Relaxed structures from a DFT study of these cases:
- a 2-atom Ti cluster on Ti(0001)
- a single Ti adatom on Ti(0001)
- a 3-atom Ti cluster on Ti(0001)
- a 4-atom Ti cluster on Ti(0001)
- a 5-atom Ti cluster on Ti(0001)
- a 6-atom Ti cluster on Ti(0001)

They can include metastable forms and reference structures, such as a clean host or a free molecule. Learned potentials proposed many of the starting structures, and made any amorphous part.

A slab (Ti65, net moment 18.3 μB), relaxed in PBEsol with the first 32 atoms held:
65
Lattice="11.6044 0 0 5.8022 10.0497 0 0 0 25.1666" pbc="T T F"
Ti 0 0 1.982
Ti 2.901 0 1.982
Ti 5.802 0 1.982
Ti 8.703 0 1.982
Ti 1.45 2.512 1.982
Ti 4.352 2.512 1.982
Ti 7.253 2.512 1.982
Ti 10.154 2.512 1.982
Ti 2.901 5.025 1.982
Ti 5.802 5.025 1.982
Ti 8.703 5.025 1.982
Ti 11.604 5.025 1.982
Ti 4.352 7.537 1.982
Ti 7.253 7.537 1.982
Ti 10.154 7.537 1.982
Ti 13.055 7.537 1.982
Ti 2.901 1.675 4.273
Ti 5.802 1.675 4.273
Ti 8.703 1.675 4.273
Ti 11.604 1.675 4.273
Ti 4.352 4.187 4.273
Ti 7.253 4.187 4.273
Ti 10.154 4.187 4.273
Ti 13.055 4.187 4.273
Ti 5.802 6.7 4.273
Ti 8.703 6.7 4.273
Ti 11.604 6.7 4.273
Ti 14.506 6.7 4.273
Ti 7.253 9.212 4.273
Ti 10.154 9.212 4.273
Ti 13.055 9.212 4.273
Ti 15.956 9.212 4.273
Ti 1.57 2.583 6.526
Ti 10.038 2.582 6.52
Ti 5.803 9.909 6.532
Ti 2.829 0.048 6.698
Ti 5.807 0.011 6.666
Ti 8.776 0.047 6.696
Ti 4.365 2.469 6.684
Ti 7.242 2.473 6.687
Ti 5.804 5.02 6.666
Ti 11.606 4.952 6.689
Ti 8.726 5.064 6.689
Ti 14.483 5.065 6.688
Ti 10.151 7.525 6.665
Ti 13.061 7.528 6.664
Ti 7.311 7.553 6.682
Ti 15.902 7.553 6.685
Ti 11.609 1.672 8.408
Ti 5.801 1.663 8.85
Ti 4.339 4.176 8.802
Ti 7.266 4.179 8.808
Ti 5.806 6.724 8.785
Ti 11.608 6.679 8.795
Ti 10.134 9.221 8.782
Ti 13.081 9.22 8.785
Ti 2.795 1.714 8.889
Ti 8.822 1.713 8.886
Ti 10.19 4.079 8.876
Ti 13.021 4.085 8.88
Ti 8.716 6.714 8.857
Ti 14.494 6.713 8.856
Ti 7.178 9.284 8.89
Ti 16.032 9.29 8.892
Ti 11.559 1.791 10.6

A slab (Ti65, net moment 18.3 μB), relaxed in PBEsol with the first 32 atoms held:
65
Lattice="11.6044 0 0 5.8022 10.0497 0 0 0 25.1666" pbc="T T F"
Ti 0 0 1.982
Ti 2.901 0 1.982
Ti 5.802 0 1.982
Ti 8.703 0 1.982
Ti 1.45 2.512 1.982
Ti 4.352 2.512 1.982
Ti 7.253 2.512 1.982
Ti 10.154 2.512 1.982
Ti 2.901 5.025 1.982
Ti 5.802 5.025 1.982
Ti 8.703 5.025 1.982
Ti 11.604 5.025 1.982
Ti 4.352 7.537 1.982
Ti 7.253 7.537 1.982
Ti 10.154 7.537 1.982
Ti 13.055 7.537 1.982
Ti 2.901 1.675 4.273
Ti 5.802 1.675 4.273
Ti 8.703 1.675 4.273
Ti 11.604 1.675 4.273
Ti 4.352 4.187 4.273
Ti 7.253 4.187 4.273
Ti 10.154 4.187 4.273
Ti 13.055 4.187 4.273
Ti 5.802 6.7 4.273
Ti 8.703 6.7 4.273
Ti 11.604 6.7 4.273
Ti 14.506 6.7 4.273
Ti 7.253 9.212 4.273
Ti 10.154 9.212 4.273
Ti 13.055 9.212 4.273
Ti 15.956 9.212 4.273
Ti 10.156 2.374 6.524
Ti 8.58 5.095 6.53
Ti 11.726 5.093 6.524
Ti 0.049 0.005 6.689
Ti 8.656 0.01 6.686
Ti 4.348 2.523 6.661
Ti 12.987 2.55 6.692
Ti 7.331 2.553 6.695
Ti 2.922 4.979 6.691
Ti 5.785 4.97 6.684
Ti 10.157 7.449 6.696
Ti 15.953 7.539 6.666
Ti 7.291 7.579 6.681
Ti 13.022 7.572 6.684
Ti 8.693 10.047 6.664
Ti 11.614 10.043 6.666
Ti 10.15 4.189 8.406
Ti 2.884 1.687 8.789
Ti 5.82 1.69 8.782
Ti 5.823 6.688 8.787
Ti 14.488 6.694 8.801
Ti 10.151 9.187 8.784
Ti 15.953 9.229 8.802
Ti 8.79 1.755 8.886
Ti 11.525 1.758 8.884
Ti 4.357 4.166 8.858
Ti 7.357 4.215 8.89
Ti 12.943 4.213 8.883
Ti 8.729 6.596 8.89
Ti 11.58 6.585 8.886
Ti 7.271 9.216 8.856
Ti 13.044 9.217 8.853
Ti 10.212 4.154 10.604

A slab (Ti65, net moment 5.3 μB), relaxed in r2SCAN+rVV10 with the first 32 atoms held:
65
Lattice="11.712 0 0 5.856 10.1429 0 0 0 25.4" pbc="T T F"
Ti 0 0 2
Ti 2.928 0 2
Ti 5.856 0 2
Ti 8.784 0 2
Ti 1.464 2.535 2
Ti 4.392 2.535 2
Ti 7.32 2.535 2
Ti 10.248 2.535 2
Ti 2.928 5.072 2
Ti 5.856 5.072 2
Ti 8.784 5.072 2
Ti 11.712 5.072 2
Ti 4.392 7.607 2
Ti 7.32 7.607 2
Ti 10.248 7.607 2
Ti 13.176 7.607 2
Ti 2.928 1.691 4.313
Ti 5.856 1.691 4.313
Ti 8.784 1.691 4.313
Ti 11.712 1.691 4.313
Ti 4.392 4.226 4.313
Ti 7.32 4.226 4.313
Ti 10.248 4.226 4.313
Ti 13.176 4.226 4.313
Ti 5.856 6.762 4.313
Ti 8.784 6.762 4.313
Ti 11.712 6.762 4.313
Ti 14.64 6.762 4.313
Ti 7.32 9.297 4.313
Ti 10.248 9.297 4.313
Ti 13.176 9.297 4.313
Ti 16.104 9.297 4.313
Ti 1.551 2.585 6.648
Ti 10.15 2.593 6.653
Ti 5.856 10.029 6.651
Ti 2.879 0.029 6.795
Ti 5.859 0.004 6.781
Ti 8.843 0.034 6.802
Ti 4.395 2.508 6.811
Ti 7.314 2.508 6.811
Ti 11.712 5.016 6.795
Ti 5.85 5.066 6.794
Ti 8.797 5.1 6.807
Ti 14.619 5.091 6.811
Ti 7.351 7.608 6.807
Ti 10.244 7.606 6.784
Ti 13.18 7.609 6.781
Ti 16.076 7.617 6.811
Ti 11.701 1.683 8.588
Ti 2.821 1.694 9.044
Ti 5.852 1.684 9.012
Ti 8.879 1.702 9.049
Ti 10.282 4.143 9.029
Ti 13.127 4.132 9.039
Ti 4.368 4.213 8.993
Ti 7.339 4.214 8.988
Ti 11.715 6.725 8.968
Ti 5.855 6.782 8.986
Ti 8.796 6.77 9.018
Ti 14.63 6.764 9.013
Ti 10.217 9.32 8.968
Ti 13.212 9.319 8.968
Ti 7.266 9.372 9.032
Ti 16.162 9.373 9.048
Ti 11.754 1.687 10.883

A slab (Ti65, net moment 3.8 μB), relaxed in RPBE with the first 32 atoms held:
65
Lattice="11.8676 0 0 5.9338 10.2777 0 0 0 25.7376" pbc="T T F"
Ti 0 0 2.027
Ti 2.967 0 2.027
Ti 5.934 0 2.027
Ti 8.9 0 2.027
Ti 1.483 2.569 2.027
Ti 4.451 2.569 2.027
Ti 7.418 2.569 2.027
Ti 10.384 2.569 2.027
Ti 2.967 5.139 2.027
Ti 5.934 5.139 2.027
Ti 8.9 5.139 2.027
Ti 11.867 5.139 2.027
Ti 4.451 7.708 2.027
Ti 7.418 7.708 2.027
Ti 10.384 7.708 2.027
Ti 13.351 7.708 2.027
Ti 2.967 1.713 4.37
Ti 5.934 1.713 4.37
Ti 8.9 1.713 4.37
Ti 11.867 1.713 4.37
Ti 4.451 4.282 4.37
Ti 7.418 4.282 4.37
Ti 10.384 4.282 4.37
Ti 13.351 4.282 4.37
Ti 5.934 6.852 4.37
Ti 8.9 6.852 4.37
Ti 11.867 6.852 4.37
Ti 14.835 6.852 4.37
Ti 7.418 9.421 4.37
Ti 10.384 9.421 4.37
Ti 13.351 9.421 4.37
Ti 16.318 9.421 4.37
Ti 1.594 2.635 6.678
Ti 10.27 2.638 6.693
Ti 5.933 10.131 6.709
Ti 5.928 0.016 6.826
Ti 11.867 5.078 6.839
Ti 7.465 7.719 6.85
Ti 10.377 7.7 6.835
Ti 13.358 7.692 6.832
Ti 16.268 7.717 6.844
Ti 2.897 0.047 6.856
Ti 8.975 0.05 6.859
Ti 4.457 2.535 6.856
Ti 7.413 2.525 6.853
Ti 5.934 5.126 6.85
Ti 8.927 5.168 6.856
Ti 14.821 5.166 6.851
Ti 11.865 1.698 8.633
Ti 4.432 4.269 9.048
Ti 7.441 4.265 9.035
Ti 11.867 6.83 9.024
Ti 5.933 6.874 9.014
Ti 10.363 9.44 9.012
Ti 13.37 9.437 9.002
Ti 5.934 1.702 9.059
Ti 2.838 1.757 9.1
Ti 9.016 1.754 9.108
Ti 10.436 4.185 9.091
Ti 13.313 4.177 9.072
Ti 8.915 6.857 9.069
Ti 14.821 6.855 9.066
Ti 7.362 9.484 9.101
Ti 16.377 9.465 9.091
Ti 11.988 2.01 10.895

A slab (Ti66, net moment 14.1 μB), relaxed in PBEsol with the first 32 atoms held:
66
Lattice="11.6044 0 0 5.8022 10.0497 0 0 0 25.1666" pbc="T T F"
Ti 0 0 1.982
Ti 2.901 0 1.982
Ti 5.802 0 1.982
Ti 8.703 0 1.982
Ti 1.45 2.512 1.982
Ti 4.352 2.512 1.982
Ti 7.253 2.512 1.982
Ti 10.154 2.512 1.982
Ti 2.901 5.025 1.982
Ti 5.802 5.025 1.982
Ti 8.703 5.025 1.982
Ti 11.604 5.025 1.982
Ti 4.352 7.537 1.982
Ti 7.253 7.537 1.982
Ti 10.154 7.537 1.982
Ti 13.055 7.537 1.982
Ti 2.901 1.675 4.273
Ti 5.802 1.675 4.273
Ti 8.703 1.675 4.273
Ti 11.604 1.675 4.273
Ti 4.352 4.187 4.273
Ti 7.253 4.187 4.273
Ti 10.154 4.187 4.273
Ti 13.055 4.187 4.273
Ti 5.802 6.7 4.273
Ti 8.703 6.7 4.273
Ti 11.604 6.7 4.273
Ti 14.506 6.7 4.273
Ti 7.253 9.212 4.273
Ti 10.154 9.212 4.273
Ti 13.055 9.212 4.273
Ti 15.956 9.212 4.273
Ti 2.832 0.04 6.489
Ti 1.515 2.571 6.542
Ti 5.784 9.964 6.543
Ti 5.87 0.059 6.616
Ti 10.005 2.598 6.633
Ti 5.754 5.052 6.645
Ti 10.137 7.449 6.616
Ti 8.803 0.003 6.701
Ti 4.389 2.466 6.687
Ti 7.193 2.477 6.683
Ti 11.652 4.937 6.7
Ti 14.464 5 6.708
Ti 8.704 5.094 6.683
Ti 7.312 7.528 6.687
Ti 13.016 7.56 6.711
Ti 15.956 7.586 6.708
Ti 11.595 1.68 8.541
Ti 10.116 9.234 8.57
Ti 2.838 1.584 8.837
Ti 4.366 4.189 8.83
Ti 7.25 4.189 8.762
Ti 5.807 6.685 8.83
Ti 11.569 6.657 8.831
Ti 14.521 6.69 8.816
Ti 7.3 9.311 8.838
Ti 13.074 9.264 8.83
Ti 8.652 1.663 8.87
Ti 13.047 4.031 8.93
Ti 10.139 4.238 8.869
Ti 16.087 9.296 8.93
Ti 5.758 1.61 8.952
Ti 8.738 6.77 8.953
Ti 0.977 1.111 10.741
Ti 9.112 9.815 10.775

A slab (Ti66, net moment 11.1 μB), relaxed in r2SCAN+rVV10 with the first 32 atoms held:
66
Lattice="11.712 0 0 5.856 10.1429 0 0 0 25.4" pbc="T T F"
Ti 0 0 2
Ti 2.928 0 2
Ti 5.856 0 2
Ti 8.784 0 2
Ti 1.464 2.535 2
Ti 4.392 2.535 2
Ti 7.32 2.535 2
Ti 10.248 2.535 2
Ti 2.928 5.072 2
Ti 5.856 5.072 2
Ti 8.784 5.072 2
Ti 11.712 5.072 2
Ti 4.392 7.607 2
Ti 7.32 7.607 2
Ti 10.248 7.607 2
Ti 13.176 7.607 2
Ti 2.928 1.691 4.313
Ti 5.856 1.691 4.313
Ti 8.784 1.691 4.313
Ti 11.712 1.691 4.313
Ti 4.392 4.226 4.313
Ti 7.32 4.226 4.313
Ti 10.248 4.226 4.313
Ti 13.176 4.226 4.313
Ti 5.856 6.762 4.313
Ti 8.784 6.762 4.313
Ti 11.712 6.762 4.313
Ti 14.64 6.762 4.313
Ti 7.32 9.297 4.313
Ti 10.248 9.297 4.313
Ti 13.176 9.297 4.313
Ti 16.104 9.297 4.313
Ti 2.86 0.04 6.598
Ti 5.918 0.049 6.703
Ti 1.527 2.577 6.657
Ti 10.158 2.587 6.718
Ti 10.236 7.531 6.701
Ti 5.85 10.068 6.653
Ti 8.842 0 6.836
Ti 4.414 2.497 6.795
Ti 7.295 2.522 6.834
Ti 11.741 5.018 6.838
Ti 5.841 5.081 6.799
Ti 8.787 5.1 6.833
Ti 14.616 5.061 6.813
Ti 7.364 7.607 6.792
Ti 13.134 7.632 6.786
Ti 16.103 7.633 6.811
Ti 11.719 1.686 8.679
Ti 10.216 9.316 8.683
Ti 2.886 1.595 8.964
Ti 8.807 1.682 9.048
Ti 4.373 4.184 9.005
Ti 7.312 4.232 8.999
Ti 10.266 4.209 9.049
Ti 5.883 6.805 9.009
Ti 11.686 6.779 9.01
Ti 14.618 6.778 8.969
Ti 13.151 9.31 9.013
Ti 7.379 9.378 8.955
Ti 5.782 1.62 9.085
Ti 13.16 4.074 9.08
Ti 8.808 6.863 9.083
Ti 16.227 9.386 9.077
Ti 0.791 1.201 10.885
Ti 9.41 9.76 10.893

A slab (Ti66, net moment 9.4 μB), relaxed in RPBE with the first 32 atoms held:
66
Lattice="11.8676 0 0 5.9338 10.2777 0 0 0 25.7376" pbc="T T F"
Ti 0 0 2.027
Ti 2.967 0 2.027
Ti 5.934 0 2.027
Ti 8.9 0 2.027
Ti 1.483 2.569 2.027
Ti 4.451 2.569 2.027
Ti 7.418 2.569 2.027
Ti 10.384 2.569 2.027
Ti 2.967 5.139 2.027
Ti 5.934 5.139 2.027
Ti 8.9 5.139 2.027
Ti 11.867 5.139 2.027
Ti 4.451 7.708 2.027
Ti 7.418 7.708 2.027
Ti 10.384 7.708 2.027
Ti 13.351 7.708 2.027
Ti 2.967 1.713 4.37
Ti 5.934 1.713 4.37
Ti 8.9 1.713 4.37
Ti 11.867 1.713 4.37
Ti 4.451 4.282 4.37
Ti 7.418 4.282 4.37
Ti 10.384 4.282 4.37
Ti 13.351 4.282 4.37
Ti 5.934 6.852 4.37
Ti 8.9 6.852 4.37
Ti 11.867 6.852 4.37
Ti 14.835 6.852 4.37
Ti 7.418 9.421 4.37
Ti 10.384 9.421 4.37
Ti 13.351 9.421 4.37
Ti 16.318 9.421 4.37
Ti 2.897 0.039 6.655
Ti 1.56 2.619 6.705
Ti 5.928 10.184 6.705
Ti 6.016 0.055 6.776
Ti 4.485 2.513 6.846
Ti 10.263 2.638 6.781
Ti 5.913 5.15 6.842
Ti 10.377 7.608 6.776
Ti 7.482 7.705 6.847
Ti 13.321 7.724 6.83
Ti 8.991 0.001 6.881
Ti 7.38 2.54 6.868
Ti 11.911 5.059 6.881
Ti 14.805 5.119 6.87
Ti 8.907 5.184 6.868
Ti 16.319 7.742 6.871
Ti 11.879 1.705 8.741
Ti 10.353 9.438 8.77
Ti 7.422 4.279 9.025
Ti 11.87 6.842 9.049
Ti 14.819 6.859 9.026
Ti 13.36 9.422 9.048
Ti 2.918 1.606 9.062
Ti 5.88 1.639 9.147
Ti 8.895 1.707 9.088
Ti 13.349 4.114 9.137
Ti 4.451 4.255 9.051
Ti 10.386 4.288 9.087
Ti 5.957 6.862 9.051
Ti 8.936 6.933 9.147
Ti 7.484 9.515 9.061
Ti 16.461 9.506 9.137
Ti 0.978 1.147 11.01
Ti 9.35 10.015 11.049

A slab (Ti67, net moment 12.7 μB), relaxed in PBEsol with the first 32 atoms held:
67
Lattice="11.6044 0 0 5.8022 10.0497 0 0 0 25.1666" pbc="T T F"
Ti 0 0 1.982
Ti 2.901 0 1.982
Ti 5.802 0 1.982
Ti 8.703 0 1.982
Ti 1.45 2.512 1.982
Ti 4.352 2.512 1.982
Ti 7.253 2.512 1.982
Ti 10.154 2.512 1.982
Ti 2.901 5.025 1.982
Ti 5.802 5.025 1.982
Ti 8.703 5.025 1.982
Ti 11.604 5.025 1.982
Ti 4.352 7.537 1.982
Ti 7.253 7.537 1.982
Ti 10.154 7.537 1.982
Ti 13.055 7.537 1.982
Ti 2.901 1.675 4.273
Ti 5.802 1.675 4.273
Ti 8.703 1.675 4.273
Ti 11.604 1.675 4.273
Ti 4.352 4.187 4.273
Ti 7.253 4.187 4.273
Ti 10.154 4.187 4.273
Ti 13.055 4.187 4.273
Ti 5.802 6.7 4.273
Ti 8.703 6.7 4.273
Ti 11.604 6.7 4.273
Ti 14.506 6.7 4.273
Ti 7.253 9.212 4.273
Ti 10.154 9.212 4.273
Ti 13.055 9.212 4.273
Ti 15.956 9.212 4.273
Ti 4.405 2.437 6.52
Ti 13.096 2.598 6.52
Ti 8.612 10.043 6.52
Ti 5.892 0.082 6.625
Ti 10.031 2.569 6.614
Ti 5.914 5.107 6.614
Ti 14.394 5.063 6.624
Ti 10.17 7.404 6.614
Ti 5.829 9.934 6.625
Ti 8.772 0.001 6.743
Ti 7.168 2.544 6.722
Ti 11.624 4.937 6.722
Ti 8.706 5.026 6.687
Ti 4.32 7.48 6.743
Ti 7.322 7.599 6.722
Ti 13.024 7.595 6.743
Ti 11.566 1.666 8.566
Ti 4.365 4.226 8.565
Ti 10.183 9.184 8.566
Ti 2.901 1.675 8.713
Ti 8.659 1.69 8.864
Ti 7.246 4.199 8.892
Ti 10.15 4.175 8.892
Ti 14.471 6.614 8.9
Ti 5.839 6.731 8.865
Ti 8.718 6.702 8.891
Ti 11.616 6.654 8.864
Ti 16.048 9.224 8.9
Ti 13.001 9.286 8.899
Ti 5.625 1.689 8.995
Ti 13.135 4.026 8.997
Ti 7.355 9.361 8.997
Ti 3.705 0.312 10.752
Ti 1.322 1.665 10.753
Ti 3.685 3.051 10.751

A slab (Ti67, net moment 11.6 μB), relaxed in r2SCAN+rVV10 with the first 32 atoms held:
67
Lattice="11.712 0 0 5.856 10.1429 0 0 0 25.4" pbc="T T F"
Ti 0 0 2
Ti 2.928 0 2
Ti 5.856 0 2
Ti 8.784 0 2
Ti 1.464 2.535 2
Ti 4.392 2.535 2
Ti 7.32 2.535 2
Ti 10.248 2.535 2
Ti 2.928 5.072 2
Ti 5.856 5.072 2
Ti 8.784 5.072 2
Ti 11.712 5.072 2
Ti 4.392 7.607 2
Ti 7.32 7.607 2
Ti 10.248 7.607 2
Ti 13.176 7.607 2
Ti 2.928 1.691 4.313
Ti 5.856 1.691 4.313
Ti 8.784 1.691 4.313
Ti 11.712 1.691 4.313
Ti 4.392 4.226 4.313
Ti 7.32 4.226 4.313
Ti 10.248 4.226 4.313
Ti 13.176 4.226 4.313
Ti 5.856 6.762 4.313
Ti 8.784 6.762 4.313
Ti 11.712 6.762 4.313
Ti 14.64 6.762 4.313
Ti 7.32 9.297 4.313
Ti 10.248 9.297 4.313
Ti 13.176 9.297 4.313
Ti 16.104 9.297 4.313
Ti 2.838 0 6.624
Ti 4.437 2.458 6.624
Ti 1.508 2.614 6.624
Ti 5.917 0.058 6.723
Ti 10.155 2.569 6.731
Ti 5.933 5.135 6.73
Ti 14.56 5.096 6.721
Ti 10.266 7.509 6.732
Ti 5.875 10.061 6.721
Ti 8.827 0.002 6.825
Ti 7.264 2.547 6.837
Ti 11.73 5.017 6.836
Ti 8.784 5.071 6.849
Ti 4.373 7.568 6.825
Ti 13.152 7.643 6.826
Ti 7.36 7.65 6.836
Ti 11.738 1.7 8.706
Ti 4.388 4.199 8.705
Ti 10.227 9.316 8.706
Ti 2.927 1.69 8.845
Ti 8.754 1.69 9.023
Ti 11.729 6.734 9.024
Ti 14.634 6.686 9.033
Ti 5.872 6.788 9.023
Ti 13.114 9.341 9.033
Ti 16.171 9.329 9.031
Ti 5.688 1.705 9.106
Ti 13.247 4.073 9.104
Ti 7.273 4.216 9.053
Ti 10.281 4.19 9.052
Ti 8.799 6.808 9.052
Ti 7.417 9.435 9.106
Ti 3.732 0.319 10.959
Ti 1.339 1.68 10.959
Ti 3.716 3.074 10.958

A slab (Ti67, net moment 10.5 μB), relaxed in RPBE with the first 32 atoms held:
67
Lattice="11.8676 0 0 5.9338 10.2777 0 0 0 25.7376" pbc="T T F"
Ti 0 0 2.027
Ti 2.967 0 2.027
Ti 5.934 0 2.027
Ti 8.9 0 2.027
Ti 1.483 2.569 2.027
Ti 4.451 2.569 2.027
Ti 7.418 2.569 2.027
Ti 10.384 2.569 2.027
Ti 2.967 5.139 2.027
Ti 5.934 5.139 2.027
Ti 8.9 5.139 2.027
Ti 11.867 5.139 2.027
Ti 4.451 7.708 2.027
Ti 7.418 7.708 2.027
Ti 10.384 7.708 2.027
Ti 13.351 7.708 2.027
Ti 2.967 1.713 4.37
Ti 5.934 1.713 4.37
Ti 8.9 1.713 4.37
Ti 11.867 1.713 4.37
Ti 4.451 4.282 4.37
Ti 7.418 4.282 4.37
Ti 10.384 4.282 4.37
Ti 13.351 4.282 4.37
Ti 5.934 6.852 4.37
Ti 8.9 6.852 4.37
Ti 11.867 6.852 4.37
Ti 14.835 6.852 4.37
Ti 7.418 9.421 4.37
Ti 10.384 9.421 4.37
Ti 13.351 9.421 4.37
Ti 16.318 9.421 4.37
Ti 4.495 2.5 6.683
Ti 13.388 2.644 6.683
Ti 8.818 10.273 6.683
Ti 6.007 0.079 6.79
Ti 10.269 2.619 6.782
Ti 6.035 5.214 6.781
Ti 14.731 5.162 6.79
Ti 10.4 7.585 6.781
Ti 5.967 10.176 6.79
Ti 8.953 0.001 6.878
Ti 7.334 2.597 6.892
Ti 8.901 5.139 6.886
Ti 11.886 5.055 6.893
Ti 4.425 7.665 6.879
Ti 7.482 7.767 6.892
Ti 13.327 7.751 6.88
Ti 11.852 1.719 8.787
Ti 4.464 4.293 8.786
Ti 10.387 9.405 8.787
Ti 2.966 1.713 8.945
Ti 8.853 1.712 9.069
Ti 7.39 4.288 9.105
Ti 10.394 4.255 9.106
Ti 11.892 6.812 9.07
Ti 14.817 6.785 9.097
Ti 5.957 6.893 9.069
Ti 8.92 6.874 9.105
Ti 16.384 9.437 9.094
Ti 13.304 9.471 9.095
Ti 5.74 1.728 9.21
Ti 13.436 4.107 9.21
Ti 7.526 9.582 9.211
Ti 3.775 0.32 11.038
Ti 1.357 1.712 11.038
Ti 3.771 3.11 11.037

A slab (Ti68, net moment 11.4 μB), relaxed in PBEsol with the first 32 atoms held:
68
Lattice="11.6044 0 0 5.8022 10.0497 0 0 0 25.1666" pbc="T T F"
Ti 0 0 1.982
Ti 2.901 0 1.982
Ti 5.802 0 1.982
Ti 8.703 0 1.982
Ti 1.45 2.512 1.982
Ti 4.352 2.512 1.982
Ti 7.253 2.512 1.982
Ti 10.154 2.512 1.982
Ti 2.901 5.025 1.982
Ti 5.802 5.025 1.982
Ti 8.703 5.025 1.982
Ti 11.604 5.025 1.982
Ti 4.352 7.537 1.982
Ti 7.253 7.537 1.982
Ti 10.154 7.537 1.982
Ti 13.055 7.537 1.982
Ti 2.901 1.675 4.273
Ti 5.802 1.675 4.273
Ti 8.703 1.675 4.273
Ti 11.604 1.675 4.273
Ti 4.352 4.187 4.273
Ti 7.253 4.187 4.273
Ti 10.154 4.187 4.273
Ti 13.055 4.187 4.273
Ti 5.802 6.7 4.273
Ti 8.703 6.7 4.273
Ti 11.604 6.7 4.273
Ti 14.506 6.7 4.273
Ti 7.253 9.212 4.273
Ti 10.154 9.212 4.273
Ti 13.055 9.212 4.273
Ti 15.956 9.212 4.273
Ti 7.177 2.449 6.531
Ti 10.224 2.531 6.545
Ti 8.724 4.961 6.49
Ti 7.207 7.52 6.528
Ti 2.955 0.026 6.624
Ti 11.627 5.03 6.616
Ti 5.759 5.105 6.595
Ti 10.15 7.558 6.581
Ti 11.493 0.071 6.674
Ti 2.893 4.979 6.731
Ti 13.008 7.539 6.668
Ti 4.409 7.56 6.718
Ti 14.496 9.901 6.665
Ti 5.802 0.024 6.759
Ti 1.435 2.475 6.799
Ti 4.419 2.56 6.772
Ti 8.728 1.711 8.598
Ti 7.283 9.227 8.647
Ti 7.222 4.099 8.656
Ti 8.654 6.584 8.716
Ti 10.138 4.167 8.79
Ti 11.484 6.661 8.812
Ti 14.478 6.723 8.824
Ti 2.97 1.605 8.879
Ti 12.988 4.24 8.922
Ti 4.442 4.283 8.915
Ti 10.062 9.075 8.898
Ti 13.046 9.171 8.897
Ti 5.917 1.706 8.981
Ti 11.471 1.724 8.974
Ti 5.949 6.757 8.953
Ti 15.982 9.212 8.957
Ti 8.666 3.12 10.737
Ti 7.964 7.929 10.771
Ti 7.212 5.403 10.881
Ti 9.882 5.688 10.956

A slab (Ti68, net moment 12.2 μB), relaxed in PBEsol with the first 32 atoms held:
68
Lattice="11.6044 0 0 5.8022 10.0497 0 0 0 25.1666" pbc="T T F"
Ti 0 0 1.982
Ti 2.901 0 1.982
Ti 5.802 0 1.982
Ti 8.703 0 1.982
Ti 1.45 2.512 1.982
Ti 4.352 2.512 1.982
Ti 7.253 2.512 1.982
Ti 10.154 2.512 1.982
Ti 2.901 5.025 1.982
Ti 5.802 5.025 1.982
Ti 8.703 5.025 1.982
Ti 11.604 5.025 1.982
Ti 4.352 7.537 1.982
Ti 7.253 7.537 1.982
Ti 10.154 7.537 1.982
Ti 13.055 7.537 1.982
Ti 2.901 1.675 4.273
Ti 5.802 1.675 4.273
Ti 8.703 1.675 4.273
Ti 11.604 1.675 4.273
Ti 4.352 4.187 4.273
Ti 7.253 4.187 4.273
Ti 10.154 4.187 4.273
Ti 13.055 4.187 4.273
Ti 5.802 6.7 4.273
Ti 8.703 6.7 4.273
Ti 11.604 6.7 4.273
Ti 14.506 6.7 4.273
Ti 7.253 9.212 4.273
Ti 10.154 9.212 4.273
Ti 13.055 9.212 4.273
Ti 15.956 9.212 4.273
Ti 10.184 2.458 6.527
Ti 12.945 2.514 6.54
Ti 8.651 4.976 6.512
Ti 11.632 5.065 6.528
Ti 4.426 2.558 6.599
Ti 7.221 2.57 6.646
Ti 2.979 5.012 6.645
Ti 10.288 7.541 6.606
Ti 7.082 7.652 6.638
Ti 8.728 9.885 6.628
Ti 14.494 9.961 6.623
Ti 11.63 0.105 6.749
Ti 13.054 7.448 6.718
Ti 15.928 7.503 6.684
Ti 5.797 0.069 6.786
Ti 5.879 5.075 6.763
Ti 2.917 1.658 8.528
Ti 8.652 6.785 8.541
Ti 8.7 1.645 8.648
Ti 10.131 4.222 8.693
Ti 13.182 4.163 8.766
Ti 5.825 1.789 8.939
Ti 4.348 4.127 8.916
Ti 14.532 6.698 8.919
Ti 5.808 6.763 8.923
Ti 10.131 9.12 8.922
Ti 13.078 9.167 8.858
Ti 15.987 9.226 8.853
Ti 7.42 4.214 9.001
Ti 11.529 6.593 8.956
Ti 7.272 9.382 8.962
Ti 11.594 1.928 9.068
Ti 2.307 2.263 10.674
Ti 9.331 5.682 10.713
Ti 9.42 2.923 10.792
Ti 11.696 4.361 10.801
